Relaxed structures: I41/amd WB(001) on Fdd2 TiP2S6(110)

15 cells of WB(001) on 1 of TiP2S6(110), with [2-10] along [1-10]; the film is strained by +0.5% and −3.7% in the plane and +1.6% along its normal. The learned potential PET-MAD placed the film on the substrate, for up to three pairs of terminations. DFT then relaxed up to 6 Å on each side of the interface, with the rest of the substrate held and the rest of the film rigid, and the same atoms of each slab alone.

The interface (90 B, 24 P, 72 S, 12 Ti and 90 W atoms), relaxed in r2SCAN+rVV10:
288
Lattice="6.7234 0 0 0 21.0637 0 0 0 46.08" pbc="T T F"
S 5.022 15.742 7.013
S 4.814 12.388 7.25
S 1.912 14.223 7.263
P 3.812 14.361 7.591
S 1.493 6.889 7.68
S 4.95 8.815 7.738
S 1.943 10.344 7.678
P 1.526 8.688 8.718
Ti 4.107 10.923 8.727
P 6.114 8.797 9.364
P 4.075 14.108 9.814
Ti 1.368 6.149 9.877
S 0.266 4.04 10.242
S 2.817 1.649 10.412
S 5.829 10.478 10.401
S 3.133 12.355 10.353
S 6.043 14.176 10.38
S 3.351 4.986 10.454
S 5.968 7.073 10.477
S 2.458 8.289 10.468
S 0.046 20.786 10.552
S 6.518 17.447 10.702
S 3.131 19.415 10.689
S 3.189 15.631 10.825
P 2.095 3.449 10.913
P 6.372 19.184 11.716
Ti 5.274 15.76 11.986
Ti 1.937 21.037 12.06
P 4.254 19.194 12.354
P 2.033 3.409 13.137
S 0.65 15.524 13.317
S 4.094 17.452 13.352
S 0.743 19.42 13.411
S 3.872 20.79 13.521
S 1.149 1.654 13.639
S 3.992 3.622 13.574
S 0.572 12.186 13.585
S 4.572 10.259 13.703
S 4.451 14.154 13.65
S 0.977 8.888 13.813
S 1.07 4.993 13.907
S 4.35 6.92 13.872
P 6.41 13.94 14.087
P 4.195 8.674 14.877
Ti 3.138 5.261 15.183
Ti 6.5 10.526 15.183
P 2.082 8.674 15.489
P 6.59 13.94 16.279
S 5.207 4.993 16.459
S 1.927 6.92 16.494
S 5.3 8.888 16.553
S 5.128 1.654 16.727
S 1.705 10.259 16.663
S 1.826 14.154 16.716
S 2.284 3.622 16.792
S 5.705 12.186 16.781
S 2.405 20.79 16.845
S 5.627 15.524 17.049
S 2.183 17.452 17.014
S 5.534 19.42 16.955
P 4.244 3.409 17.229
P 2.028 19.206 18.02
Ti 0.972 15.792 18.325
Ti 4.333 21.058 18.325
P 6.638 19.206 18.631
P 4.423 3.409 19.422
S 3.04 15.524 19.601
S 6.484 17.452 19.636
S 3.133 19.42 19.695
S 6.262 20.79 19.805
S 3.538 1.654 19.924
S 6.382 3.622 19.858
S 2.962 12.186 19.869
S 0.118 14.154 19.934
S 0.239 10.259 19.988
S 3.367 8.888 20.097
S 3.46 4.993 20.191
S 0.016 6.92 20.156
P 2.077 13.94 20.371
P 6.568 8.656 21.156
Ti 2.16 10.489 21.441
Ti 5.554 5.203 21.52
P 4.455 8.649 21.8
S 4.75 17.648 22.548
P 2.207 13.85 22.574
S 1.032 1.804 22.794
S 0.903 5.146 22.76
S 4.293 6.894 22.795
S 0.953 8.894 22.839
S 1.459 19.394 22.844
S 4.864 20.907 22.886
S 4.042 10.229 22.987
S 4.217 13.902 23.004
S 4.813 3.549 23.052
S 1.266 12.151 23.086
S 1.302 15.533 23.31
P 0.089 3.48 23.581
Ti 3.567 16.019 23.724
P 4.512 19.189 23.894
Ti 0.267 21.034 24.044
P 2.425 18.951 24.645
S 5.824 19.231 25.53
S 2.299 20.86 25.546
S 6.198 1.395 25.736
S 4.163 16.26 25.728
P 6.362 3.515 25.904
S 2.889 3.518 26.183
S 5.737 6.776 26.31
B 3.17 4.686 27.556
B 0.408 6.033 27.592
B 4.446 7.421 27.616
B 5.795 10.206 27.74
B 4.426 0.389 27.808
B 1.735 1.747 27.83
B 5.724 3.233 27.83
B 1.777 8.805 27.759
B 3.109 11.591 27.762
B 0.414 12.993 27.75
B 4.457 14.367 27.802
B 1.745 15.794 27.776
B 5.826 17.197 27.836
B 3.099 18.605 27.757
B 0.407 20.025 27.825
W 1.065 3.885 27.964
W 2.41 20.721 28.046
W 3.792 16.491 28.09
W 5.133 19.323 28.061
W 6.432 1.084 28.162
W 2.434 6.728 28.243
W 3.774 9.514 28.242
W 1.088 10.91 28.235
W 5.122 12.293 28.234
W 2.431 13.684 28.24
W 6.479 15.091 28.242
W 1.096 17.897 28.228
W 3.741 2.489 28.255
W 5.141 5.326 28.315
W 6.493 8.152 28.264
W 3.093 4.568 30.026
W 0.431 5.963 30.041
W 4.464 7.395 30.04
W 4.448 0.347 30.089
W 1.752 1.766 30.091
W 5.825 3.158 30.086
W 1.767 8.806 30.082
W 5.806 10.196 30.081
W 3.106 11.608 30.078
W 0.422 13 30.065
W 4.436 14.43 30.083
W 1.778 15.809 30.066
W 5.765 17.229 30.08
W 3.12 18.62 30.058
W 0.4 20.034 30.071
B 2.441 6.689 30.748
B 5.122 12.312 30.749
B 6.469 15.122 30.74
B 1.086 17.923 30.722
B 2.426 20.724 30.747
B 6.462 1.058 30.773
B 3.791 2.458 30.759
B 1.098 3.869 30.793
B 5.117 5.265 30.756
B 6.48 8.086 30.753
B 3.783 9.502 30.759
B 1.093 10.903 30.77
B 2.433 13.706 30.762
B 3.772 16.525 30.773
B 5.123 19.326 30.756
B 1.09 0.359 31.82
B 5.128 1.758 31.823
B 2.436 3.17 31.811
B 6.473 4.572 31.81
B 3.778 5.977 31.783
B 1.094 7.382 31.804
B 5.125 8.792 31.813
B 2.438 10.203 31.83
B 6.47 11.608 31.817
B 3.78 13.014 31.82
B 1.087 14.415 31.812
B 5.122 15.819 31.822
B 2.431 17.226 31.805
B 6.467 18.623 31.81
B 3.773 20.017 31.813
W 3.107 1.063 32.541
W 0.422 2.467 32.55
W 4.447 3.874 32.52
W 1.771 5.285 32.524
W 5.795 6.681 32.503
W 3.109 8.083 32.517
W 0.417 9.493 32.531
W 4.454 10.904 32.529
W 1.762 12.306 32.532
W 5.799 13.709 32.528
W 3.102 15.112 32.54
W 0.42 16.519 32.523
W 4.449 17.923 32.544
W 1.76 19.318 32.53
W 5.795 20.72 32.545
W 1.09 0.366 34.33
W 5.124 1.77 34.33
W 2.434 3.174 34.33
W 6.468 4.579 34.33
W 3.779 5.983 34.33
W 1.09 7.387 34.33
W 5.124 8.791 34.33
W 2.434 10.196 34.33
W 6.468 11.6 34.33
W 3.779 13.004 34.33
W 1.09 14.408 34.33
W 5.124 15.813 34.33
W 2.434 17.217 34.33
W 6.468 18.621 34.33
W 3.779 20.025 34.33
B 3.107 1.069 35.038
B 0.418 2.474 35.038
B 4.452 3.878 35.038
B 1.762 5.282 35.038
B 5.796 6.686 35.038
B 3.107 8.091 35.038
B 0.418 9.495 35.038
B 4.452 10.899 35.038
B 1.762 12.303 35.038
B 5.796 13.707 35.038
B 3.107 15.112 35.038
B 0.418 16.516 35.038
B 4.452 17.92 35.038
B 1.762 19.325 35.038
B 5.796 20.729 35.038
B 6.469 1.069 36.122
B 3.779 2.473 36.122
B 1.09 3.877 36.122
B 5.124 5.282 36.122
B 2.435 6.686 36.122
B 6.469 8.09 36.122
B 3.779 9.494 36.122
B 1.09 10.899 36.122
B 5.124 12.303 36.122
B 2.435 13.707 36.122
B 6.469 15.111 36.122
B 3.779 16.516 36.122
B 1.09 17.92 36.122
B 5.124 19.324 36.122
B 2.435 20.728 36.122
W 4.453 0.366 36.778
W 1.763 1.771 36.778
W 5.797 3.175 36.778
W 3.108 4.579 36.778
W 0.419 5.983 36.778
W 4.453 7.388 36.778
W 1.763 8.792 36.778
W 5.797 10.196 36.778
W 3.108 11.6 36.778
W 0.419 13.005 36.778
W 4.453 14.409 36.778
W 1.763 15.813 36.778
W 5.797 17.217 36.778
W 3.108 18.622 36.778
W 0.419 20.026 36.778
W 6.469 1.068 38.621
W 3.78 2.473 38.621
W 1.09 3.877 38.621
W 5.124 5.281 38.621
W 2.435 6.685 38.621
W 6.469 8.09 38.621
W 3.78 9.494 38.621
W 1.09 10.898 38.621
W 5.124 12.302 38.621
W 2.435 13.707 38.621
W 6.469 15.111 38.621
W 3.78 16.515 38.621
W 1.09 17.919 38.621
W 5.124 19.324 38.621
W 2.435 20.728 38.621
B 4.452 0.365 39.119
B 1.763 1.77 39.119
B 5.797 3.174 39.119
B 3.107 4.578 39.119
B 0.418 5.982 39.119
B 4.452 7.387 39.119
B 1.763 8.791 39.119
B 5.797 10.195 39.119
B 3.107 11.599 39.119
B 0.418 13.004 39.119
B 4.452 14.408 39.119
B 1.763 15.812 39.119
B 5.797 17.216 39.119
B 3.107 18.621 39.119
B 0.418 20.025 39.119

The strained slab of I41/amd WB(001) alone (90 B and 90 W atoms), relaxed in r2SCAN+rVV10:
180
Lattice="6.7234 0 0 0 21.0637 0 0 0 25.6" pbc="T T F"
B 4.466 0.339 7.125
B 1.777 1.743 7.125
B 5.811 3.147 7.125
B 3.122 4.551 7.125
B 0.432 5.956 7.125
B 4.466 7.36 7.125
B 1.777 8.764 7.125
B 5.811 10.168 7.125
B 3.122 11.573 7.125
B 0.432 12.977 7.125
B 4.466 14.381 7.125
B 1.777 15.785 7.125
B 5.811 17.19 7.125
B 3.122 18.594 7.125
B 0.432 19.998 7.125
W 6.483 1.041 7.599
W 3.794 2.445 7.599
W 1.105 3.849 7.599
W 5.139 5.253 7.599
W 2.449 6.658 7.599
W 6.483 8.062 7.599
W 3.794 9.466 7.599
W 1.105 10.87 7.599
W 5.139 12.275 7.599
W 2.449 13.679 7.599
W 6.483 15.083 7.599
W 3.794 16.488 7.599
W 1.105 17.892 7.599
W 5.139 19.296 7.599
W 2.449 20.7 7.599
W 4.466 0.339 9.435
W 1.777 1.743 9.435
W 5.811 3.147 9.435
W 3.122 4.551 9.435
W 0.432 5.956 9.435
W 4.466 7.36 9.435
W 1.777 8.764 9.435
W 5.811 10.168 9.435
W 3.122 11.573 9.435
W 0.432 12.977 9.435
W 4.466 14.381 9.435
W 1.777 15.785 9.435
W 5.811 17.19 9.435
W 3.122 18.594 9.435
W 0.432 19.998 9.435
B 6.483 1.041 10.123
B 3.794 2.445 10.123
B 1.105 3.849 10.123
B 5.139 5.253 10.123
B 2.449 6.658 10.123
B 6.483 8.062 10.123
B 3.794 9.466 10.123
B 1.105 10.87 10.123
B 5.139 12.275 10.123
B 2.449 13.679 10.123
B 6.483 15.083 10.123
B 3.794 16.488 10.123
B 1.105 17.892 10.123
B 5.139 19.296 10.123
B 2.449 20.7 10.123
B 1.105 0.339 11.184
B 5.139 1.743 11.184
B 2.449 3.147 11.184
B 6.483 4.551 11.184
B 3.794 5.956 11.184
B 1.105 7.36 11.184
B 5.139 8.764 11.184
B 2.449 10.168 11.184
B 6.483 11.573 11.184
B 3.794 12.977 11.184
B 1.105 14.381 11.184
B 5.139 15.785 11.184
B 2.449 17.19 11.184
B 6.483 18.594 11.184
B 3.794 19.998 11.184
W 3.122 1.041 11.893
W 0.432 2.445 11.893
W 4.466 3.849 11.893
W 1.777 5.254 11.893
W 5.811 6.658 11.893
W 3.122 8.062 11.893
W 0.432 9.466 11.893
W 4.466 10.871 11.893
W 1.777 12.275 11.893
W 5.811 13.679 11.893
W 3.122 15.083 11.893
W 0.432 16.488 11.893
W 4.466 17.892 11.893
W 1.777 19.296 11.893
W 5.811 20.7 11.893
W 1.105 0.339 13.699
W 5.139 1.743 13.699
W 2.449 3.147 13.699
W 6.483 4.551 13.699
W 3.794 5.955 13.699
W 1.105 7.36 13.699
W 5.139 8.764 13.699
W 2.449 10.168 13.699
W 6.483 11.572 13.699
W 3.794 12.977 13.699
W 1.105 14.381 13.699
W 5.139 15.785 13.699
W 2.449 17.189 13.699
W 6.483 18.594 13.699
W 3.794 19.998 13.699
B 3.122 1.042 14.407
B 0.432 2.446 14.407
B 4.466 3.85 14.407
B 1.777 5.255 14.407
B 5.811 6.659 14.407
B 3.122 8.063 14.407
B 0.432 9.467 14.407
B 4.466 10.872 14.407
B 1.777 12.276 14.407
B 5.811 13.68 14.407
B 3.122 15.084 14.407
B 0.432 16.489 14.407
B 4.466 17.893 14.407
B 1.777 19.297 14.407
B 5.811 20.701 14.407
B 6.484 1.042 15.491
B 3.794 2.446 15.491
B 1.105 3.85 15.491
B 5.139 5.254 15.491
B 2.45 6.659 15.491
B 6.484 8.063 15.491
B 3.794 9.467 15.491
B 1.105 10.871 15.491
B 5.139 12.276 15.491
B 2.45 13.68 15.491
B 6.484 15.084 15.491
B 3.794 16.488 15.491
B 1.105 17.892 15.491
B 5.139 19.297 15.491
B 2.45 20.701 15.491
W 4.468 0.339 16.147
W 1.778 1.743 16.147
W 5.812 3.147 16.147
W 3.123 4.552 16.147
W 0.433 5.956 16.147
W 4.468 7.36 16.147
W 1.778 8.764 16.147
W 5.812 10.169 16.147
W 3.123 11.573 16.147
W 0.433 12.977 16.147
W 4.468 14.381 16.147
W 1.778 15.786 16.147
W 5.812 17.19 16.147
W 3.123 18.594 16.147
W 0.433 19.998 16.147
W 6.484 1.041 17.99
W 3.795 2.445 17.99
W 1.105 3.849 17.99
W 5.139 5.254 17.99
W 2.45 6.658 17.99
W 6.484 8.062 17.99
W 3.795 9.466 17.99
W 1.105 10.871 17.99
W 5.139 12.275 17.99
W 2.45 13.679 17.99
W 6.484 15.083 17.99
W 3.795 16.488 17.99
W 1.105 17.892 17.99
W 5.139 19.296 17.99
W 2.45 20.7 17.99
B 4.467 0.338 18.488
B 1.778 1.742 18.488
B 5.812 3.147 18.488
B 3.122 4.551 18.488
B 0.433 5.955 18.488
B 4.467 7.359 18.488
B 1.778 8.764 18.488
B 5.812 10.168 18.488
B 3.122 11.572 18.488
B 0.433 12.976 18.488
B 4.467 14.38 18.488
B 1.778 15.785 18.488
B 5.812 17.189 18.488
B 3.122 18.593 18.488
B 0.433 19.997 18.488
